Relaxed surfaces of Lu2YC (P-3m1)

Miller indices refer to the conventional cell with roughly a = 3.5 Å, c = 17.6 Å. A slab's termination, or an adsorbate's site, needn't be the most stable one. Unless it was free, the lattice is the bulk crystal's, which may come from another functional.

A (0001) slab (2 C, 4 Lu and 2 Y atoms, net moment 2.1 μB), relaxed in r2SCAN+D4:
8
Lattice="3.5093 0 0 -1.7546 3.0391 0 0 0 29.7434" pbc="T T F"
Lu 0 2.026 7.686
C 1.755 1.013 8.943
Lu 0 0 10.269
Y 1.755 1.013 13.408
Y 0 2.026 16.335
Lu 0 0 19.474
C 0 2.026 20.8
Lu 1.755 1.013 22.058

A (10-10) slab (8 C, 16 Lu and 8 Y atoms, net moment 7.7 μB), relaxed in r2SCAN+D4:
32
Lattice="3.5093 0 0 0 17.606 0 0 0 27.4565" pbc="T T F"
Lu 0 13.435 7.737
Y 1.755 10.308 8.615
C 1.755 14.538 8.726
Lu 1.755 1.608 8.807
Lu 0 15.973 9.631
Y 0 7.347 9.659
C 0 2.771 9.784
Lu 1.755 4.145 10.708
Lu 1.755 13.38 10.726
Y 0 10.229 11.614
C 0 14.723 11.695
Lu 0 1.547 11.765
C 1.755 2.892 12.746
Y 1.755 7.314 12.689
Lu 1.755 16.017 12.7
Lu 0 4.175 13.745
Lu 0 13.431 13.711
C 1.755 14.714 14.71
Lu 1.755 1.589 14.756
Y 1.755 10.292 14.768
Lu 0 16.059 15.691
C 0 2.884 15.762
Y 0 7.377 15.843
Lu 1.755 4.226 16.731
Lu 1.755 13.461 16.749
C 0 14.835 17.673
Lu 0 1.633 17.825
Y 0 10.259 17.797
Lu 1.755 15.998 18.65
C 1.755 3.068 18.73
Y 1.755 7.298 18.842
Lu 0 4.171 19.72

A (01-11) slab (8 C, 16 Lu and 8 Y atoms, net moment 5.6 μB), relaxed in r2SCAN+D4:
32
Lattice="3.5093 0 0 -1.7546 17.8664 0 0 0 28.8536" pbc="T T F"
Lu 0 13.297 7.826
C 1.755 14.578 8.615
Y 1.755 10.348 9.147
Lu 0 16.086 9.323
Y 0 7.593 10.648
Lu 1.755 1.718 10.693
Lu 1.755 13.704 10.773
C 0 3.035 11.496
C 0 15.189 11.491
Lu 1.755 4.553 12.146
Y 0 10.758 12.131
Lu 1.755 16.668 12.248
Y 1.755 8.06 13.638
Lu 0 2.211 13.653
Lu 0 14.283 13.709
C 1.755 3.706 14.397
C 1.755 15.711 14.457
Lu 0 5.134 15.145
Y 1.755 11.358 15.215
Lu 0 17.206 15.2
Lu 1.755 2.749 16.606
Y 0 8.659 16.723
Lu 1.755 14.864 16.707
C 0 4.228 17.363
C 0 16.382 17.358
Lu 1.755 5.713 18.081
Y 0 11.824 18.205
Lu 1.755 17.699 18.161
Lu 0 3.331 19.531
Y 1.755 9.07 19.707
C 1.755 4.839 20.238
Lu 0 6.12 21.027

A (01-16) slab (10 C, 20 Lu and 10 Y atoms, net moment 6.2 μB), relaxed in r2SCAN+D4:
40
Lattice="3.5093 0 0 0 25.3472 0 0 0 27.0979" pbc="T T F"
Lu 0 12.468 7.845
Lu 0 9.327 8.215
C 1.755 10.886 8.164
Y 0 5.604 8.996
Y 0 2.14 9.746
Lu 1.755 14.755 9.827
C 0 13.169 10.073
Lu 1.755 11.495 10.413
Lu 0 23.805 10.605
C 1.755 22.181 10.919
Y 1.755 7.837 11.045
Lu 0 20.653 10.96
Y 1.755 4.338 11.76
Lu 0 16.99 11.921
C 1.755 15.378 12.121
Lu 0 13.743 12.417
Lu 1.755 0.696 12.592
C 0 24.399 12.875
Y 0 10.018 13.234
Lu 1.755 22.767 13.174
Y 0 6.584 13.864
Lu 1.755 19.182 13.924
C 0 17.55 14.223
Lu 1.755 15.906 14.505
Lu 0 2.858 14.681
C 1.755 1.224 14.977
Lu 0 24.959 15.177
Y 1.755 12.263 15.338
Y 1.755 8.764 16.053
Lu 0 21.296 16.138
C 1.755 19.768 16.179
Lu 0 18.144 16.493
Lu 1.755 5.106 16.685
C 0 3.433 17.025
Lu 1.755 1.847 17.271
Y 0 14.462 17.352
Y 0 10.998 18.102
C 1.755 5.715 18.934
Lu 0 7.275 18.883
Lu 0 4.133 19.253

A (0 1 -1 11) slab (16 C, 32 Lu and 16 Y atoms, net moment 4.1 μB), relaxed in r2SCAN+D4 with the first 40 atoms held:
64
Lattice="3.5093 0 0 -1.7546 37.7832 0 0 0 30.4397" pbc="T T F"
Lu 0 11.636 11.834
Lu 1.755 17.327 11.898
C 0 27.484 12.179
Y 1.755 5.683 12.268
Y 1.755 37.615 12.507
C 0 15.815 12.596
Lu 1.755 25.971 12.877
Lu 0 31.662 12.941
Lu 1.755 14.325 13.25
Lu 0 20.016 13.315
C 1.755 30.173 13.595
Y 0 8.372 13.684
Y 1.755 2.521 13.923
C 1.755 18.504 14.012
Lu 0 28.66 14.293
Lu 1.755 34.351 14.357
Lu 0 17.014 14.666
Lu 1.755 22.705 14.731
C 0 32.862 15.011
Y 1.755 11.061 15.1
Y 0 5.21 15.339
C 0 21.193 15.428
Lu 1.755 31.349 15.709
Lu 0 37.04 15.774
Lu 1.755 19.703 16.082
Lu 0 25.394 16.147
C 1.755 35.551 16.428
Y 0 13.75 16.516
Y 1.755 7.899 16.756
C 1.755 23.882 16.844
Lu 0 34.038 17.125
Lu 0 1.946 17.19
Lu 0 22.392 17.498
Lu 1.755 28.083 17.563
C 1.755 0.456 17.844
Y 1.755 16.439 17.933
Y 0 10.588 18.172
C 0 26.571 18.261
Lu 1.755 36.727 18.541
Lu 1.755 4.635 18.606
Lu 0 9.14 7.81
Y 1.755 35.157 8.153
C 1.755 7.713 8.56
Lu 0 6.238 9.069
Lu 1.755 11.898 9.067
Y 1.755 0.144 9.414
Y 1.755 32.166 9.749
C 0 10.433 9.764
Lu 1.755 8.936 10.545
Lu 0 14.628 10.493
Y 0 2.983 10.872
C 1.755 13.146 11.12
Y 0 34.851 11.08
Lu 1.755 28.905 11.53
Lu 1.755 25.15 18.883
C 0 3.137 19.312
Y 1.755 13.311 19.525
Lu 1.755 1.649 19.948
Lu 0 7.334 19.886
C 1.755 5.841 20.674
Lu 1.755 10.035 21.347
Lu 0 4.378 21.373
C 0 8.561 21.864
Lu 1.755 7.14 22.622

A (01-18) slab (12 C, 24 Lu and 12 Y atoms, net moment 5.1 μB), relaxed in r2SCAN+D4 with the first 26 atoms held:
48
Lattice="3.5093 0 0 0 30.0183 0 0 0 29.9691" pbc="T T F"
Lu 0 12.8 12.128
Lu 0 27.544 12.494
Y 1.755 3.481 12.906
C 1.755 25.977 12.93
Lu 1.755 18.424 12.997
Lu 0 24.382 13.407
Y 0 9.307 13.498
C 0 16.828 13.474
Lu 1.755 15.262 13.91
Lu 1.755 30.006 14.276
Y 0 5.943 14.689
C 0 28.439 14.713
Lu 0 20.886 14.78
Lu 1.755 26.843 15.189
Y 1.755 11.768 15.28
C 1.755 19.29 15.256
Lu 0 17.723 15.693
Lu 0 2.449 16.059
C 1.755 0.882 16.495
Y 1.755 8.404 16.471
Lu 1.755 23.347 16.562
C 0 21.752 17.039
Lu 0 29.305 16.972
Y 0 14.23 17.063
Lu 1.755 20.185 17.475
Lu 1.755 4.911 17.841
Lu 0 10.883 7.797
C 1.755 9.367 8.343
Lu 0 7.832 8.639
Lu 1.755 13.445 9.427
C 0 11.893 9.91
Y 0 4.312 9.978
Lu 1.755 10.303 10.476
Y 0 1.043 11.209
Lu 0 15.951 11.225
C 1.755 14.393 11.633
Y 1.755 6.807 11.693
C 0 3.318 18.336
Y 0 10.904 18.276
Lu 1.755 1.76 18.744
Y 1.755 16.668 18.76
Lu 0 7.408 19.493
Y 1.755 13.398 19.991
C 1.755 5.818 20.06
Lu 0 4.266 20.542
Lu 1.755 9.878 21.33
C 0 8.344 21.626
Lu 1.755 6.828 22.172

A (01-17) slab (12 C, 24 Lu and 12 Y atoms, net moment 7.3 μB), relaxed in r2SCAN+D4 with the first 26 atoms held:
48
Lattice="3.5093 0 0 -1.7546 27.6144 0 0 0 29.6565" pbc="T T F"
C 1.755 14.837 11.898
C 0 24.002 11.946
Lu 0 13.245 12.232
Lu 1.755 22.379 12.318
Y 1.755 3.896 12.408
Y 0 9.671 13.374
Lu 1.755 0.321 13.549
Lu 1.755 18.802 13.463
C 0 17.179 13.835
C 1.755 26.344 13.883
Lu 1.755 15.587 14.17
Y 0 6.237 14.345
Lu 0 24.72 14.256
Y 1.755 12.012 15.311
Lu 0 21.143 15.401
Lu 0 2.662 15.487
C 1.755 1.071 15.821
C 1.755 19.52 15.773
Lu 0 17.928 16.108
Lu 1.755 27.062 16.194
Y 1.755 8.578 16.283
Y 0 14.354 17.249
Lu 1.755 23.484 17.338
Lu 1.755 5.004 17.424
C 0 21.861 17.711
C 0 3.412 17.759
Lu 0 11.629 7.787
C 1.755 10.078 8.232
Lu 0 8.528 8.429
Y 0 4.915 9.542
Lu 1.755 14.076 9.593
C 0 12.5 9.956
Lu 1.755 10.87 10.421
Y 0 1.561 10.559
Y 1.755 7.298 11.409
Lu 0 16.446 11.534
Lu 1.755 25.534 11.603
Lu 1.755 1.803 18.123
Lu 1.755 20.329 18.054
Y 0 10.951 18.247
Y 1.755 16.688 19.098
Lu 0 7.379 19.236
C 1.755 5.749 19.701
Lu 0 4.173 20.063
Y 1.755 13.335 20.114
Lu 1.755 9.721 21.228
C 0 8.171 21.424
Lu 1.755 6.62 21.87

A (01-15) slab (10 C, 20 Lu and 10 Y atoms, net moment 7.6 μB), relaxed in r2SCAN+D4:
40
Lattice="3.5093 0 0 -1.7546 23.2569 0 0 0 26.2709" pbc="T T F"
Lu 0 13.35 7.82
Lu 0 10.178 7.884
C 1.755 11.72 7.981
Y 0 6.385 8.33
Y 0 2.867 8.768
Lu 1.755 22.351 9.28
Lu 1.755 19.179 9.457
C 0 20.718 9.469
Lu 1.755 15.437 10.033
C 0 13.798 10.11
Lu 1.755 12.126 10.273
Y 1.755 8.427 10.58
Y 1.755 4.88 10.973
Lu 1.755 1.168 11.48
C 1.755 22.76 11.607
Lu 0 21.121 11.753
Lu 0 17.423 12.295
C 1.755 15.763 12.393
Lu 0 14.143 12.5
Y 0 10.383 12.986
Y 0 6.916 13.285
Lu 0 3.156 13.771
C 1.755 1.537 13.878
Lu 1.755 23.133 13.976
Lu 1.755 19.436 14.518
C 0 17.797 14.664
Lu 1.755 16.132 14.791
Y 1.755 12.419 15.298
Y 1.755 8.873 15.69
Lu 1.755 5.174 15.998
Lu 1.755 1.862 16.238
C 0 3.502 16.161
C 1.755 19.839 16.802
Lu 0 21.377 16.814
Lu 0 18.206 16.991
Y 0 14.432 17.503
Y 0 10.915 17.941
C 1.755 5.58 18.29
Lu 0 7.122 18.387
Lu 0 3.95 18.45

A (0 1 -1 12) slab (16 C, 32 Lu and 16 Y atoms, net moment 10.2 μB), relaxed in r2SCAN+D4 with the first 28 atoms held:
64
Lattice="3.5093 0 0 0 40.497 0 0 0 28.4114" pbc="T T F"
Y 1.755 7.75 12.057
C 0 38.11 12.084
Lu 1.755 27.95 12.159
Lu 0 22.26 12.293
Lu 0 1.815 12.7
Lu 1.755 36.623 12.834
Y 1.755 16.326 12.935
C 0 26.463 12.909
C 1.755 0.35 13.405
Y 0 10.487 13.379
Lu 0 30.687 13.48
Lu 1.755 24.997 13.614
Lu 1.755 4.552 14.021
C 1.755 29.2 14.23
Lu 0 39.36 14.155
Y 0 19.063 14.256
C 0 3.087 14.726
Y 1.755 13.224 14.7
Lu 1.755 33.423 14.801
Lu 0 27.734 14.935
Lu 0 7.289 15.342
Lu 1.755 1.6 15.476
Y 1.755 21.799 15.578
C 0 31.936 15.551
C 1.755 5.824 16.048
Y 0 15.961 16.021
Lu 0 36.16 16.122
Lu 1.755 30.471 16.257
Y 1.755 5.09 7.772
Lu 0 19.634 8.351
Y 0 7.908 8.968
C 1.755 18.231 9.154
Y 1.755 2.167 9.459
Lu 1.755 22.43 9.522
Lu 0 16.771 9.704
Lu 0 36.814 10.118
Y 1.755 10.786 10.288
C 0 20.997 10.255
Y 0 4.921 10.719
Lu 0 25.2 10.842
C 1.755 35.373 10.894
Lu 1.755 19.517 11.096
Lu 1.755 39.59 11.378
C 1.755 23.743 11.533
Lu 0 33.939 11.502
Y 0 13.605 11.647
Lu 1.755 10.007 16.637
Lu 0 4.345 16.784
Y 0 24.56 16.805
C 1.755 34.657 16.91
C 0 8.534 17.428
Y 1.755 18.761 17.366
Lu 1.755 38.863 17.425
Lu 0 33.21 17.581
Lu 0 12.764 17.85
C 0 37.425 18.05
Lu 1.755 7.077 18.108
Y 0 21.602 18.551
C 1.755 11.293 18.678
Lu 1.755 36.012 18.841
Lu 1.755 15.496 19.244
Lu 0 9.855 19.42
C 0 14.047 19.8
Lu 1.755 12.639 20.592

A (0 1 -1 10) slab (14 C, 28 Lu and 14 Y atoms, net moment 8.9 μB), relaxed in r2SCAN+D4 with the first 30 atoms held:
56
Lattice="3.5093 0 0 0 35.1228 0 0 0 28.9137" pbc="T T F"
Lu 1.755 19.881 12.027
Lu 1.755 31.533 12.123
Y 1.755 8.059 12.223
Y 0 13.915 12.22
Lu 0 25.564 12.321
Lu 0 2.093 12.417
C 1.755 0.579 13.011
C 1.755 24.025 12.957
Lu 0 22.511 13.55
Lu 0 34.162 13.647
Y 0 10.689 13.747
Y 1.755 16.545 13.744
Lu 1.755 28.194 13.844
Lu 1.755 4.723 13.941
C 0 3.208 14.534
C 0 26.655 14.48
Lu 1.755 25.14 15.073
Lu 1.755 1.669 15.17
Y 1.755 13.319 15.27
Y 0 19.174 15.267
Lu 0 30.824 15.368
Lu 0 7.353 15.464
C 1.755 29.285 16.003
C 1.755 5.838 16.057
Lu 0 27.77 16.597
Lu 0 4.299 16.693
Y 0 15.948 16.794
Y 1.755 21.804 16.791
Lu 1.755 33.453 16.891
Lu 1.755 9.982 16.987
Y 1.755 5.744 7.768
Lu 1.755 17.54 7.896
C 0 16.08 8.608
Y 0 8.469 9.136
Lu 1.755 14.594 9.051
Y 1.755 2.681 9.258
Lu 0 20.261 9.278
C 1.755 18.768 9.89
Lu 0 17.233 10.629
Y 0 5.339 10.684
Y 1.755 11.269 10.715
Lu 1.755 22.928 10.81
Lu 1.755 34.512 10.946
C 0 21.42 11.377
C 0 33.023 11.642
C 0 31.947 17.388
C 0 8.451 17.628
Lu 1.755 30.475 18.05
Lu 1.755 6.941 18.211
Y 1.755 18.613 18.252
Lu 0 12.618 18.385
C 1.755 11.088 19.114
Lu 0 9.598 19.737
Lu 1.755 15.25 19.951
C 0 13.761 20.41
Lu 1.755 12.305 21.11

A (0 1 -1 10) slab (14 C, 28 Lu and 14 Y atoms, net moment 8.3 μB), relaxed in r2SCAN+D4:
56
Lattice="3.5093 0 0 0 35.1228 0 0 0 25.9672" pbc="T T F"
Y 1.755 5.802 7.562
Lu 1.755 29.107 7.982
Lu 1.755 17.673 8.121
C 0 27.688 8.71
C 0 16.215 8.794
Y 0 8.522 8.91
Y 1.755 2.701 9.035
Lu 1.755 14.704 9.175
Lu 1.755 26.209 9.237
Lu 0 31.83 9.301
Lu 0 20.342 9.508
C 1.755 30.376 9.943
C 1.755 18.846 10.134
Y 0 5.357 10.465
Y 1.755 11.337 10.64
Lu 0 28.854 10.727
Lu 1.755 34.534 10.758
Lu 0 17.318 10.857
Lu 1.755 23 11.003
C 0 33.022 11.346
C 0 21.467 11.595
Y 1.755 8.095 11.93
Lu 1.755 31.519 12.058
Lu 0 2.041 12.206
Y 0 13.914 12.307
Lu 1.755 19.962 12.267
Lu 0 25.6 12.452
C 1.755 0.519 12.847
C 1.755 24.085 13.12
Lu 0 34.127 13.515
Lu 1.755 4.642 13.7
Y 0 10.69 13.66
Lu 0 22.563 13.762
Lu 1.755 28.208 13.909
Y 1.755 16.509 14.037
C 0 3.137 14.372
C 0 26.704 14.621
Lu 1.755 1.604 14.965
Lu 0 7.286 15.111
Lu 1.755 25.192 15.209
Lu 0 30.873 15.24
Y 1.755 13.267 15.328
Y 0 19.247 15.502
C 1.755 5.757 15.833
C 1.755 29.351 16.024
Lu 0 4.262 16.459
Lu 0 27.897 16.666
Lu 1.755 33.517 16.73
Lu 1.755 9.899 16.792
Y 1.755 21.903 16.932
Y 0 16.082 17.057
C 0 8.388 17.173
C 0 32.039 17.257
Lu 1.755 6.931 17.846
Lu 1.755 30.619 17.985
Y 1.755 18.801 18.405

A (0 1 -1 12) slab (16 C, 32 Lu and 16 Y atoms, net moment 6.2 μB), relaxed in r2SCAN+D4 with the first 36 atoms held:
64
Lattice="3.5093 0 0 0 40.497 0 0 0 29.7327" pbc="T T F"
Lu 0 31.365 12.155
Lu 1.755 25.675 12.289
Y 1.755 5.378 12.39
C 0 15.515 12.364
Y 0 40.036 12.834
Lu 0 19.739 12.935
C 1.755 29.899 12.86
Lu 1.755 14.05 13.069
Lu 1.755 34.102 13.476
Lu 0 28.412 13.61
Y 0 8.115 13.711
C 1.755 18.252 13.685
Y 1.755 2.276 14.155
C 0 32.636 14.182
Lu 1.755 22.476 14.256
Lu 0 16.786 14.391
Lu 0 36.839 14.797
Lu 1.755 31.149 14.932
Y 1.755 10.852 15.033
C 0 20.989 15.006
Y 0 5.013 15.476
C 1.755 35.373 15.503
Lu 0 25.213 15.578
Lu 1.755 19.523 15.712
Lu 1.755 39.576 16.118
C 1.755 23.726 16.327
Lu 0 33.886 16.253
Y 0 13.589 16.354
Y 1.755 7.75 16.798
C 0 38.11 16.824
Lu 1.755 27.95 16.899
Lu 0 22.26 17.033
Lu 0 1.815 17.44
C 0 26.463 17.649
Lu 1.755 36.623 17.574
Y 1.755 16.326 17.675
Lu 0 8.676 7.824
C 1.755 7.274 8.642
Lu 1.755 11.485 9
Lu 0 5.828 9.202
Lu 0 25.828 9.572
C 0 10.043 9.726
Lu 0 14.266 10.308
C 1.755 24.42 10.352
Lu 1.755 8.575 10.572
Lu 1.755 28.619 10.823
C 1.755 12.802 10.991
Lu 0 22.967 10.977
Y 0 2.607 11.139
C 0 27.173 11.512
Lu 1.755 17.002 11.645
Lu 0 11.336 11.779
Y 0 10.56 18.114
C 1.755 0.325 18.227
Lu 1.755 25.066 18.346
Lu 1.755 4.552 18.762
Lu 0 39.362 18.893
Y 0 19.153 18.998
C 0 3.103 19.351
Y 1.755 13.311 19.378
Lu 1.755 1.682 20.153
Y 1.755 21.893 20.23
Y 0 16.139 20.809
Y 1.755 18.94 21.929

A (02-21) slab (14 C, 28 Lu and 14 Y atoms, net moment 9 μB), relaxed in r2SCAN+D4:
56
Lattice="3.5093 0 0 -1.7546 35.343 0 0 0 28.2073" pbc="T T F"
Lu 0 13.484 7.768
C 1.755 14.676 8.68
Y 1.755 10.404 8.868
Lu 1.755 31.188 9.284
Lu 0 16.109 9.527
Lu 1.755 1.685 9.799
Y 0 7.558 10.167
C 0 32.371 10.188
Y 0 28.198 10.381
C 0 2.939 10.655
Lu 1.755 13.6 10.747
Lu 1.755 33.874 10.951
Lu 0 19.45 11.22
Lu 1.755 4.39 11.46
C 0 15.007 11.603
Y 1.755 25.342 11.682
Y 0 10.522 11.892
C 1.755 20.688 12.136
Lu 0 31.411 12.294
Lu 1.755 16.422 12.489
Lu 0 1.892 12.731
Lu 0 22.153 12.9
C 1.755 32.806 13.126
Y 1.755 7.705 13.201
Y 1.755 28.414 13.512
C 1.755 3.305 13.6
Lu 0 13.915 13.727
Lu 0 34.228 13.985
Lu 1.755 19.702 14.222
Lu 0 4.671 14.48
C 1.755 15.281 14.607
Y 0 25.516 14.695
Y 1.755 10.881 15.006
C 0 21.124 15.081
Lu 1.755 31.776 15.307
Lu 0 16.695 15.476
Lu 1.755 2.165 15.718
Lu 1.755 22.518 15.914
C 0 33.241 16.071
Y 0 8.064 16.315
Y 0 28.587 16.525
C 0 3.58 16.604
Lu 1.755 14.196 16.747
Lu 1.755 34.479 16.987
Lu 0 20.055 17.257
Lu 1.755 4.986 17.461
C 0 15.647 17.552
Y 1.755 25.731 17.826
Y 0 11.028 18.04
C 1.755 21.559 18.02
Lu 1.755 16.901 18.409
Lu 0 2.477 18.68
Lu 0 22.742 18.923
Y 1.755 8.182 19.339
C 1.755 3.91 19.527
Lu 0 5.102 20.439

A (10-13) slab (8 C, 16 Lu and 8 Y atoms, net moment 4.5 μB), relaxed in r2SCAN+D4 with the first 20 atoms held:
32
Lattice="3.5093 0 0 1.7546 19.8268 0 0 0 30.9376" pbc="T T F"
C 1.755 0.249 11.856
Lu 3.509 11.926 12.199
Lu 3.509 17.97 13.047
Lu 3.509 0.913 13.341
C 1.755 12.59 13.684
Y 1.755 4.183 13.894
Y 3.509 7.258 14.345
C 1.755 18.678 14.555
Lu 1.755 10.528 14.898
Lu 3.509 13.298 15.191
Lu 1.755 16.572 15.746
Lu 3.509 19.342 16.04
C 3.509 11.193 16.383
Y 3.509 2.786 16.592
Y 1.755 5.861 17.044
C 3.509 17.28 17.254
Lu 3.509 9.131 17.597
Lu 1.755 11.901 17.89
Lu 1.755 17.945 18.738
C 1.755 9.795 19.081
Lu 1.755 1.17 7.866
C 3.509 1.623 9.229
Lu 1.755 19.399 10.366
Lu 1.755 2.369 10.756
Y 3.509 5.667 11.247
Y 1.755 8.798 11.671
Y 1.755 1.246 19.266
Y 3.509 4.377 19.691
Lu 1.755 7.675 20.181
Lu 3.509 10.471 20.572
C 3.509 8.421 21.709
Lu 1.755 8.874 23.071

A (02-21) slab (14 C, 28 Lu and 14 Y atoms, net moment 9 μB), relaxed in r2SCAN+D4:
56
Lattice="3.5093 0 0 1.7546 35.343 0 0 0 26.6349" pbc="T T F"
Lu 3.509 12.595 7.172
Y 1.755 9.514 8.144
C 1.755 13.763 8.092
Lu 1.755 0.962 8.683
Lu 3.509 30.319 8.681
Lu 3.509 15.208 8.972
Y 3.509 6.613 9.319
C 3.509 2.099 9.596
C 1.755 31.467 9.629
Y 1.755 27.294 9.655
Lu 1.755 12.675 10.145
Lu 1.755 18.574 10.146
Lu 1.755 3.509 10.532
Lu 3.509 32.923 10.464
Y 3.509 24.395 10.832
C 3.509 14.059 11.028
Y 3.509 9.577 11.138
C 3.509 19.777 11.088
Lu 3.509 0.918 11.639
Lu 1.755 30.408 11.698
Lu 1.755 21.193 11.929
Lu 1.755 15.435 11.979
Y 1.755 6.709 12.349
C 1.755 2.301 12.574
C 3.509 31.753 12.578
Y 3.509 27.38 12.787
Lu 3.509 12.885 13.111
Lu 3.509 18.676 13.137
Lu 3.509 3.611 13.524
Lu 1.755 33.163 13.497
Y 1.755 24.459 13.848
C 1.755 14.195 14.061
C 1.755 20.085 14.057
Y 1.755 9.786 14.286
Lu 1.755 1.061 14.656
Lu 3.509 30.646 14.706
Lu 3.509 21.431 14.937
Lu 3.509 15.578 14.996
Y 3.509 6.919 15.497
C 1.755 32.062 15.547
C 3.509 2.436 15.607
Y 1.755 27.444 15.803
Lu 1.755 12.986 16.103
Lu 1.755 18.915 16.17
Lu 1.755 3.82 16.49
Lu 3.509 33.265 16.489
C 3.509 14.396 17.039
C 3.509 20.371 17.006
Y 3.509 24.544 16.98
Y 3.509 9.883 17.316
Lu 3.509 1.287 17.662
Lu 1.755 15.533 17.952
Lu 1.755 21.52 17.954
C 1.755 2.732 18.543
Y 1.755 6.982 18.491
Lu 3.509 3.901 19.462

A (20-23) slab (14 C, 28 Lu and 14 Y atoms, net moment 12.2 μB), relaxed in r2SCAN+D4 with the first 28 atoms held:
56
Lattice="3.5093 0 0 1.7546 36.3733 0 0 0 28.7274" pbc="T T F"
C 1.755 1.541 11.904
Lu 1.755 18.321 12.063
Lu 3.509 15.005 12.251
C 3.509 31.785 12.41
Lu 1.755 12.24 12.581
Y 3.509 8.928 12.771
Y 1.755 5.83 13.015
Lu 3.509 2.519 13.204
C 3.509 19.347 13.375
Lu 3.509 36.127 13.534
Lu 1.755 32.811 13.722
C 3.509 13.218 13.881
Lu 3.509 30.045 14.053
Y 1.755 26.734 14.242
Y 3.509 23.636 14.486
Lu 1.755 20.325 14.675
C 3.509 0.779 14.846
Lu 3.509 17.559 15.005
Lu 1.755 14.243 15.193
C 1.755 31.024 15.352
Lu 3.509 11.478 15.524
Y 1.755 8.167 15.713
Y 3.509 5.068 15.957
Lu 1.755 1.757 16.146
C 1.755 18.585 16.317
Lu 1.755 35.365 16.476
Lu 3.509 32.049 16.664
C 1.755 12.456 16.823
Lu 1.755 1.503 7.802
C 3.509 2.274 9.026
Lu 3.509 19.191 9.25
Lu 3.509 13.128 9.713
Y 1.755 9.831 9.87
Y 3.509 6.696 10.099
Lu 1.755 3.362 10.339
C 1.755 19.991 10.444
Lu 3.509 0.558 10.598
C 1.755 13.885 10.978
Lu 1.755 31.014 11.142
Y 3.509 27.667 11.288
Y 1.755 24.506 11.551
Lu 3.509 21.125 11.757
Lu 1.755 29.245 16.97
Y 3.509 25.865 17.177
Y 1.755 22.703 17.439
Lu 3.509 19.356 17.585
C 1.755 0.112 17.75
Lu 3.509 13.439 18.129
C 3.509 30.38 18.283
Lu 1.755 10.635 18.389
Y 3.509 7.3 18.628
Y 1.755 4.166 18.857
Lu 3.509 0.869 19.014
Lu 1.755 31.179 19.478
C 3.509 11.723 19.702
Lu 1.755 12.493 20.926

A (01-12) slab (8 C, 16 Lu and 8 Y atoms, net moment 5.2 μB), relaxed in r2SCAN+D4 with the first 11 atoms held:
32
Lattice="3.5093 0 0 0 18.6257 0 0 0 27.8229" pbc="T T F"
Lu 1.755 1.825 12.474
Y 0 11.032 12.511
C 0 3.405 13.001
Lu 0 14.679 13.396
Lu 1.755 4.939 13.543
C 1.755 16.212 13.938
Y 1.755 8.586 14.427
Lu 0 17.792 14.464
Lu 0 2.817 15.347
Y 1.755 12.024 15.384
C 1.755 4.397 15.873
Lu 0 12.822 7.736
C 1.755 14.215 8.326
Lu 0 15.815 8.796
Lu 0 0.882 9.65
Y 1.755 10.167 9.55
C 1.755 2.327 10.231
Lu 1.755 13.69 10.588
Lu 0 3.905 10.674
C 0 15.253 11.079
Y 0 7.611 11.524
Lu 1.755 16.838 11.612
Lu 1.755 15.721 16.312
Lu 0 5.974 16.353
C 0 17.33 16.721
Lu 1.755 0.136 17.299
Y 0 9.574 17.321
Lu 1.755 3.891 18.173
Y 0 12.906 18.304
C 0 5.484 18.613
Lu 1.755 6.886 19.253
Y 1.755 10.458 20.1

A (02-23) slab (14 C, 28 Lu and 14 Y atoms, net moment 8.1 μB), relaxed in r2SCAN+D4 with the first 26 atoms held:
56
Lattice="3.5093 0 0 -1.7546 36.3733 0 0 0 27.9171" pbc="T T F"
Lu 1.755 1.785 11.601
Lu 1.755 16.783 11.903
Lu 1.755 32.331 12.063
C 0 3.318 12.25
Y 0 10.96 12.364
Y 0 26.175 12.611
C 0 33.817 12.725
Lu 1.755 4.804 12.912
Lu 1.755 20.352 13.072
Lu 1.755 35.35 13.374
Lu 0 14.525 13.534
C 0 21.886 13.721
Y 0 29.527 13.836
Y 1.755 8.37 14.082
C 1.755 16.011 14.196
Lu 1.755 23.372 14.383
Lu 0 2.547 14.543
Lu 0 17.545 14.845
Lu 0 33.093 15.005
C 1.755 4.08 15.192
Y 1.755 11.722 15.307
Y 1.755 26.937 15.553
C 1.755 34.579 15.667
Lu 0 5.566 15.854
Lu 0 21.114 16.014
Lu 0 36.112 16.316
Lu 0 13.154 7.714
C 1.755 14.479 8.42
Lu 0 16.029 9.031
Lu 0 31.689 9.165
Y 1.755 10.315 9.387
C 1.755 33.036 9.864
Lu 0 19.63 10.185
Lu 0 34.588 10.483
Lu 1.755 13.739 10.632
Y 1.755 28.877 10.798
C 1.755 21.028 10.875
Y 0 7.726 11.134
C 0 15.263 11.257
Lu 0 22.564 11.441
Lu 1.755 15.328 16.516
C 1.755 22.643 16.652
Y 1.755 30.237 16.79
Y 0 9.09 17.026
C 0 16.895 17.057
Lu 0 24.187 17.241
Lu 1.755 3.341 17.46
Lu 1.755 18.279 17.744
C 0 4.879 18.048
Y 0 12.327 18.289
Y 0 27.646 18.617
Lu 1.755 6.233 18.816
Lu 1.755 21.931 18.887
C 0 23.489 19.46
Y 1.755 9.699 19.857
Lu 1.755 24.84 20.144
